Relaxed structures from a DFT study of the Al adatom on Al-terminated D022 Al3Hf(001)

They can include metastable forms and reference structures, such as a clean host or a free molecule. Learned potentials proposed many of the starting structures, and made any amorphous part.

The clean face (8 Al and 2 Hf atoms), relaxed in r2SCAN with the first 4 atoms held:
10
Lattice="3.922 0 0 0 3.922 0 0 0 24" pbc="T T F"
Al 1.961 0 6.5
Al 0 1.961 6.5
Al 0 0 8.714
Hf 1.961 1.961 8.714
Al 1.961 0 10.784
Al 0 1.961 10.784
Hf 1.961 1.961 12.838
Al 0 0 12.917
Al 1.961 0 14.994
Al 0 1.961 14.994

A slab (64 Al and 16 Hf atoms), relaxed in r2SCAN with the first 32 atoms held:
80
Lattice="7.844 -7.844 0 7.844 7.844 0 0 0 24" pbc="T T F"
Al 7.844 -5.883 6.5
Al 5.883 -3.922 6.5
Al 9.805 -3.922 6.5
Al 3.922 -1.961 6.5
Al 7.844 -1.961 6.5
Al 11.766 -1.961 6.5
Al 1.961 0 6.5
Al 5.883 0 6.5
Al 9.805 0 6.5
Al 13.727 0 6.5
Al 3.922 1.961 6.5
Al 7.844 1.961 6.5
Al 11.766 1.961 6.5
Al 5.883 3.922 6.5
Al 9.805 3.922 6.5
Al 7.844 5.883 6.5
Hf 5.883 -5.883 8.714
Al 3.922 -3.922 8.714
Al 7.844 -3.922 8.714
Hf 1.961 -1.961 8.714
Hf 5.883 -1.961 8.714
Hf 9.805 -1.961 8.714
Al 0 0 8.714
Al 3.922 0 8.714
Al 7.844 0 8.714
Al 11.766 0 8.714
Hf 1.961 1.961 8.714
Hf 5.883 1.961 8.714
Hf 9.805 1.961 8.714
Al 3.922 3.922 8.714
Al 7.844 3.922 8.714
Hf 5.883 5.883 8.714
Al 7.844 -5.883 10.784
Al 5.883 -3.922 10.784
Al 9.805 -3.922 10.784
Al 3.922 -1.961 10.784
Al 7.844 -1.961 10.784
Al 11.766 -1.961 10.784
Al 1.961 0 10.784
Al 5.883 0 10.784
Al 9.805 0 10.784
Al 13.727 0 10.784
Al 3.922 1.961 10.784
Al 7.844 1.961 10.784
Al 11.766 1.961 10.784
Al 5.883 3.922 10.784
Al 9.805 3.922 10.784
Al 7.844 5.883 10.784
Hf 5.883 -5.883 12.843
Hf 1.961 -1.961 12.843
Hf 5.883 -1.961 12.843
Hf 9.805 -1.961 12.843
Hf 1.961 1.961 12.843
Hf 5.883 1.961 12.843
Hf 9.805 1.961 12.843
Hf 5.883 5.883 12.843
Al 3.922 -3.922 12.909
Al 7.844 -3.922 12.909
Al 0 0 12.909
Al 3.922 0 12.909
Al 7.844 0 12.909
Al 11.766 0 12.909
Al 3.922 3.922 12.909
Al 7.844 3.922 12.909
Al 7.844 -5.883 14.986
Al 5.883 -3.922 14.986
Al 9.805 -3.922 14.986
Al 3.922 -1.961 14.986
Al 7.844 -1.961 14.986
Al 11.766 -1.961 14.986
Al 1.961 0 14.986
Al 5.883 0 14.986
Al 9.805 0 14.986
Al 13.727 0 14.986
Al 3.922 1.961 14.986
Al 7.844 1.961 14.986
Al 11.766 1.961 14.986
Al 5.883 3.922 14.986
Al 9.805 3.922 14.986
Al 7.844 5.883 14.986

A slab (65 Al and 16 Hf atoms), relaxed in r2SCAN with the first 32 atoms held:
81
Lattice="7.844 -7.844 0 7.844 7.844 0 0 0 24" pbc="T T F"
Al 7.844 -5.883 6.5
Al 5.883 -3.922 6.5
Al 9.805 -3.922 6.5
Al 3.922 -1.961 6.5
Al 7.844 -1.961 6.5
Al 11.766 -1.961 6.5
Al 1.961 0 6.5
Al 5.883 0 6.5
Al 9.805 0 6.5
Al 13.727 0 6.5
Al 3.922 1.961 6.5
Al 7.844 1.961 6.5
Al 11.766 1.961 6.5
Al 5.883 3.922 6.5
Al 9.805 3.922 6.5
Al 7.844 5.883 6.5
Hf 5.883 -5.883 8.714
Al 3.922 -3.922 8.714
Al 7.844 -3.922 8.714
Hf 1.961 -1.961 8.714
Hf 5.883 -1.961 8.714
Hf 9.805 -1.961 8.714
Al 0 0 8.714
Al 3.922 0 8.714
Al 7.844 0 8.714
Al 11.766 0 8.714
Hf 1.961 1.961 8.714
Hf 5.883 1.961 8.714
Hf 9.805 1.961 8.714
Al 3.922 3.922 8.714
Al 7.844 3.922 8.714
Hf 5.883 5.883 8.714
Al 7.849 -5.883 10.795
Al 5.884 -3.93 10.779
Al 9.805 -3.927 10.796
Al 3.914 -1.96 10.779
Al 7.852 -1.962 10.779
Al 11.758 -1.961 10.779
Al 1.961 0.005 10.795
Al 5.882 0.008 10.779
Al 9.805 0.001 10.787
Al 13.728 0.008 10.779
Al 3.917 1.961 10.795
Al 7.845 1.961 10.787
Al 11.765 1.961 10.787
Al 5.882 3.914 10.779
Al 9.805 3.921 10.787
Al 7.852 5.884 10.779
Hf 5.883 -1.961 12.783
Hf 9.805 1.961 12.84
Hf 5.883 5.883 12.783
Hf 5.89 -5.883 12.861
Al 3.928 -3.917 12.921
Al 7.838 -3.915 12.935
Hf 1.961 -1.955 12.861
Hf 9.805 -1.967 12.861
Al 3.929 -0.007 12.934
Al 7.838 -0.005 12.921
Al 11.771 -0.005 12.921
Hf 1.961 1.961 12.866
Hf 5.876 1.961 12.861
Al 3.928 3.929 12.934
Al 7.838 3.928 12.92
Al 7.838 7.837 12.934
Al 7.803 -5.884 15.031
Al 5.887 -3.882 14.987
Al 9.805 -3.881 15.032
Al 3.963 -1.956 14.987
Al 7.804 -1.966 14.988
Al 11.806 -1.965 14.988
Al 1.961 -0.041 15.031
Al 5.879 -0.04 14.986
Al 9.804 0.001 14.991
Al 13.732 -0.041 14.988
Al 3.963 1.96 15.031
Al 7.843 1.962 14.991
Al 11.767 1.961 14.991
Al 9.805 3.922 14.991
Al 5.877 3.963 14.987
Al 7.804 5.887 14.986
Al 1.961 1.961 16.729

A slab (65 Al and 16 Hf atoms), relaxed in r2SCAN with the first 32 atoms held:
81
Lattice="7.844 -7.844 0 7.844 7.844 0 0 0 24" pbc="T T F"
Al 7.844 -5.883 6.5
Al 5.883 -3.922 6.5
Al 9.805 -3.922 6.5
Al 3.922 -1.961 6.5
Al 7.844 -1.961 6.5
Al 11.766 -1.961 6.5
Al 1.961 0 6.5
Al 5.883 0 6.5
Al 9.805 0 6.5
Al 13.727 0 6.5
Al 3.922 1.961 6.5
Al 7.844 1.961 6.5
Al 11.766 1.961 6.5
Al 5.883 3.922 6.5
Al 9.805 3.922 6.5
Al 7.844 5.883 6.5
Hf 5.883 -5.883 8.714
Al 3.922 -3.922 8.714
Al 7.844 -3.922 8.714
Hf 1.961 -1.961 8.714
Hf 5.883 -1.961 8.714
Hf 9.805 -1.961 8.714
Al 0 0 8.714
Al 3.922 0 8.714
Al 7.844 0 8.714
Al 11.766 0 8.714
Hf 1.961 1.961 8.714
Hf 5.883 1.961 8.714
Hf 9.805 1.961 8.714
Al 3.922 3.922 8.714
Al 7.844 3.922 8.714
Hf 5.883 5.883 8.714
Al 7.844 -5.872 10.8
Al 5.894 -3.922 10.8
Al 9.794 -3.922 10.8
Al 3.927 -1.961 10.784
Al 7.844 -1.972 10.8
Al 11.761 -1.961 10.784
Al 1.962 0.005 10.784
Al 5.883 -0.005 10.784
Al 9.805 -0.005 10.784
Al 13.726 0.005 10.784
Al 3.917 1.961 10.784
Al 7.844 1.959 10.779
Al 11.771 1.961 10.784
Al 5.881 3.922 10.779
Al 9.807 3.922 10.779
Al 7.844 5.885 10.779
Hf 5.885 1.962 12.829
Hf 9.803 1.963 12.829
Hf 5.885 5.881 12.829
Hf 9.803 5.881 12.829
Hf 5.885 -5.88 12.858
Hf 9.802 -5.88 12.858
Al 3.923 -3.922 12.91
Hf 5.886 -1.964 12.858
Hf 9.802 -1.964 12.858
Al 0 0.001 12.91
Al 3.922 0 12.899
Al 7.844 -0.001 12.91
Al 11.766 0 12.899
Al 3.921 3.922 12.91
Al 7.844 3.922 12.916
Al 7.844 -3.922 13.096
Al 3.91 -1.954 14.97
Al 11.778 -1.954 14.97
Al 1.968 -0.012 14.97
Al 5.876 0.012 14.97
Al 9.812 0.012 14.97
Al 13.72 -0.012 14.97
Al 3.934 1.954 14.97
Al 7.844 1.962 14.981
Al 11.754 1.954 14.97
Al 5.884 3.922 14.981
Al 9.804 3.922 14.981
Al 7.844 5.882 14.981
Al 7.844 -5.927 15.097
Al 5.839 -3.922 15.097
Al 9.848 -3.922 15.097
Al 7.844 -1.918 15.098
Al 7.844 -3.923 16.804

A slab (65 Al and 16 Hf atoms), relaxed in r2SCAN with the first 32 atoms held:
81
Lattice="7.844 -7.844 0 7.844 7.844 0 0 0 24" pbc="T T F"
Al 7.844 -5.883 6.5
Al 5.883 -3.922 6.5
Al 9.805 -3.922 6.5
Al 3.922 -1.961 6.5
Al 7.844 -1.961 6.5
Al 11.766 -1.961 6.5
Al 1.961 0 6.5
Al 5.883 0 6.5
Al 9.805 0 6.5
Al 13.727 0 6.5
Al 3.922 1.961 6.5
Al 7.844 1.961 6.5
Al 11.766 1.961 6.5
Al 5.883 3.922 6.5
Al 9.805 3.922 6.5
Al 7.844 5.883 6.5
Hf 5.883 -5.883 8.714
Al 3.922 -3.922 8.714
Al 7.844 -3.922 8.714
Hf 1.961 -1.961 8.714
Hf 5.883 -1.961 8.714
Hf 9.805 -1.961 8.714
Al 0 0 8.714
Al 3.922 0 8.714
Al 7.844 0 8.714
Al 11.766 0 8.714
Hf 1.961 1.961 8.714
Hf 5.883 1.961 8.714
Hf 9.805 1.961 8.714
Al 3.922 3.922 8.714
Al 7.844 3.922 8.714
Hf 5.883 5.883 8.714
Al 7.844 -5.873 10.8
Al 5.894 -3.922 10.8
Al 9.794 -3.922 10.8
Al 3.927 -1.961 10.784
Al 7.844 -1.971 10.8
Al 11.761 -1.961 10.784
Al 1.962 0.005 10.784
Al 5.883 -0.005 10.784
Al 9.805 -0.005 10.784
Al 13.726 0.005 10.784
Al 3.917 1.961 10.784
Al 7.844 1.959 10.779
Al 11.771 1.961 10.784
Al 5.881 3.922 10.779
Al 9.807 3.922 10.779
Al 7.844 5.886 10.779
Hf 5.884 1.963 12.828
Hf 9.803 1.963 12.829
Hf 5.884 5.882 12.829
Hf 9.804 5.882 12.829
Hf 5.886 -5.881 12.858
Hf 9.803 -5.88 12.858
Al 3.923 -3.922 12.91
Al 11.765 -3.922 12.91
Hf 5.886 -1.964 12.858
Hf 9.802 -1.964 12.859
Al 0 0.001 12.91
Al 3.922 0 12.898
Al 7.844 -0.001 12.91
Al 11.766 0 12.898
Al 7.844 3.923 12.916
Al 7.844 -3.923 13.101
Al 3.91 -1.954 14.97
Al 11.778 -1.954 14.97
Al 1.969 -0.012 14.971
Al 5.875 0.013 14.968
Al 9.813 0.013 14.969
Al 13.72 -0.012 14.971
Al 3.935 1.954 14.97
Al 7.844 1.962 14.979
Al 11.754 1.954 14.969
Al 5.885 3.922 14.98
Al 9.803 3.922 14.98
Al 7.844 5.881 14.98
Al 7.844 -5.929 15.098
Al 5.839 -3.923 15.098
Al 9.849 -3.923 15.098
Al 7.844 -1.916 15.098
Al 7.844 -3.925 16.802
